Relaxed structures from a DFT study of an adlayer of CH2CHCH2 on Si-terminated PtSi(011) (axes b < a < c)

They can include metastable forms and reference structures, such as a clean host or a free molecule. Learned potentials proposed many of the starting structures, and made any amorphous part.

A slab (C42H70Pt48Si48), relaxed in rev-vdW-DF2 with the first 48 atoms held:
208
Lattice="13.2958 0 0 -5.9615 11.8844 0 0 0 27.5" pbc="T T F"
Si 6.135 1.099 6
Si 12.101 1.52 6
Si 1.321 4.07 6
Si 7.286 4.491 6
Si -3.494 7.041 6
Si 2.472 7.462 6
Si 4.988 10.012 6
Si -2.342 10.433 6
Pt 3.877 0.831 6.859
Pt 8.06 2.352 6.859
Pt -0.938 3.802 6.859
Pt 3.245 5.323 6.859
Pt 7.544 6.773 6.859
Pt -1.569 8.294 6.859
Pt 2.729 9.744 6.859
Pt 6.912 11.265 6.859
Pt 10.164 0.376 7.21
Pt 1.167 1.826 7.21
Pt 5.35 3.347 7.21
Pt 9.648 4.797 7.21
Pt 0.535 6.318 7.21
Pt 4.834 7.768 7.21
Pt -4.279 9.289 7.21
Pt 0.019 10.739 7.21
Si 7.906 0.108 8.069
Si 10.422 2.658 8.069
Si 3.091 3.079 8.069
Si 5.607 5.629 8.069
Si -1.723 6.051 8.069
Si 0.793 8.601 8.069
Si 6.758 9.022 8.069
Si -4.021 11.572 8.069
Si 4.608 0.151 9.099
Si 7.124 2.701 9.099
Si -0.206 3.122 9.099
Si 2.31 5.672 9.099
Si 8.275 6.093 9.099
Si -2.505 8.643 9.099
Si 3.461 9.065 9.099
Si 5.977 11.615 9.099
Pt 0.567 0.984 9.958
Pt 4.866 2.433 9.958
Pt 9.049 3.955 9.958
Pt 0.051 5.405 9.958
Pt 4.234 6.926 9.958
Pt 8.533 8.376 9.958
Pt -0.58 9.897 9.958
Pt 3.719 11.347 9.958
Pt 6.356 4.936 10.193
Pt -3.273 10.878 10.193
Pt 6.915 0.464 10.326
Pt 2.151 3.429 10.274
Pt -2.714 6.406 10.326
Pt 5.819 9.371 10.274
Pt 11.163 1.934 10.384
Pt 1.534 7.877 10.384
Si 2.877 1.272 11.133
Si 8.922 1.632 11.119
Si -1.921 4.264 11.051
Si 4.124 4.638 11.08
Si 6.544 7.215 11.133
Si -0.707 7.574 11.119
Si 1.746 10.207 11.051
Si 7.791 10.58 11.08
Si 8.009 4.126 12.226
Si -1.62 10.068 12.226
Si -0.501 1.123 12.291
Si 5.416 1.796 12.275
Si 0.743 4.623 12.3
Si 3.166 7.065 12.291
Si 9.083 7.738 12.275
Si 4.41 10.566 12.3
Pt 1.412 2.336 12.926
Pt 5.788 4.098 12.888
Pt 5.079 8.278 12.926
Pt -3.84 10.04 12.888
Pt 9.881 5.353 13.031
Pt 0.253 11.295 13.031
Pt 7.728 1.75 13.212
Pt -1.269 3.412 13.154
Pt 3.077 4.779 13.186
Pt -1.901 7.692 13.212
Pt 2.398 9.354 13.154
Pt 6.744 10.722 13.186
Pt 3.588 0.692 13.392
Pt 7.255 6.634 13.392
Pt 10.604 0.977 13.491
Pt 0.976 6.919 13.491
Si 9.587 3.108 14.112
Si -0.975 5.611 14.15
Si -0.041 9.05 14.112
Si 2.692 11.553 14.15
Si 1.373 0.061 14.241
Si 5.04 6.003 14.241
Si 3.147 2.926 14.801
Si 6.814 8.868 14.801
H 5.894 2.208 15.004
H -3.735 8.15 15.004
C 5.833 0.085 15.097
C 6.56 1.358 15.062
C 9.5 6.027 15.097
C -3.069 7.3 15.062
C 4.378 0.045 15.257
H 12.244 0.107 15.293
H 1.352 4.294 15.268
H 2.615 6.05 15.292
C 8.045 5.987 15.256
H 5.019 10.237 15.268
H 7.687 4.969 15.399
H -1.942 10.912 15.399
C 11.354 0.681 15.587
C 1.726 6.623 15.587
H 0.757 2.729 15.702
H 9.997 5.258 15.683
H 4.424 8.671 15.703
H 0.368 11.2 15.683
H 5.332 3.627 15.779
H -4.296 9.569 15.779
H 7.283 1.441 15.872
C 1.584 3.417 15.885
H -2.345 7.383 15.872
C 5.251 9.36 15.886
H 9.33 1.93 16.028
C 9.276 3.03 16.004
H -1.853 4.314 16.009
C -1.11 5.116 16.029
H 1.026 5.932 16.044
H -0.298 7.872 16.028
C -0.353 8.972 16.004
H 1.814 10.257 16.009
C 2.557 11.058 16.029
H 4.693 11.874 16.044
H 4.034 0.67 16.087
H 2.068 1.288 16.132
H 7.701 6.612 16.087
H 5.735 7.23 16.132
C 1.382 0.429 16.171
C 4.427 3.209 16.247
H -0.168 4.578 16.172
C 5.049 6.372 16.171
C 8.094 9.151 16.247
H 3.499 10.52 16.172
H -0.96 2.532 16.281
H 2.707 8.474 16.281
H 0.406 0.857 16.423
H 7.124 3.452 16.406
H 4.074 6.799 16.422
H -2.505 9.394 16.406
H 10.178 3.329 16.544
H 0.55 9.271 16.544
C 11.735 1.68 16.603
C 2.106 7.622 16.603
H 3.921 4.072 16.693
H 7.588 10.013 16.693
C 8.111 3.397 16.862
C -1.518 9.339 16.862
H 5.65 1.605 17.125
H 9.318 7.547 17.125
C 8.32 0.019 17.242
C -1.308 5.961 17.242
C 4.805 2.262 17.341
C 1.695 3.843 17.305
H 6.543 5.208 17.31
C 8.472 8.203 17.341
C 5.362 9.786 17.305
H -3.085 11.15 17.31
C 5.537 5.618 17.363
C -4.092 11.56 17.363
H 9.094 0.754 17.463
H 2.282 4.751 17.478
H -0.534 6.696 17.463
H 5.949 10.694 17.478
C 11.449 1.573 17.913
C 1.82 7.515 17.913
H 10.166 5.139 17.995
H 0.537 11.082 17.995
C -2.304 5.84 18.127
C 1.363 11.782 18.127
C 8.198 3.518 18.193
C -1.431 9.46 18.192
H 10.867 0.741 18.316
H 0.564 2.348 18.307
H 1.239 6.683 18.316
H 4.23 8.292 18.307
C 1.129 3.274 18.374
C 4.796 9.217 18.374
C 4.896 5.564 18.536
C -4.733 11.505 18.537
C 4.312 2.176 18.583
H 11.789 2.325 18.627
C 7.979 8.117 18.583
H 2.16 8.267 18.627
H 0.227 0.037 18.673
H 9.15 3.423 18.72
H 3.895 5.98 18.673
H -0.479 9.364 18.72
H 7.307 3.681 18.801
H -2.322 9.623 18.801
H 3.486 2.784 18.941
H 7.151 8.723 18.941
H 7.293 0.532 19.015
H -2.335 6.475 19.015
H 4.737 1.452 19.282
H 8.404 7.392 19.281
H 1.263 3.7 19.372
H 5.355 5.089 19.405
H 4.93 9.643 19.372
H -4.273 11.03 19.405
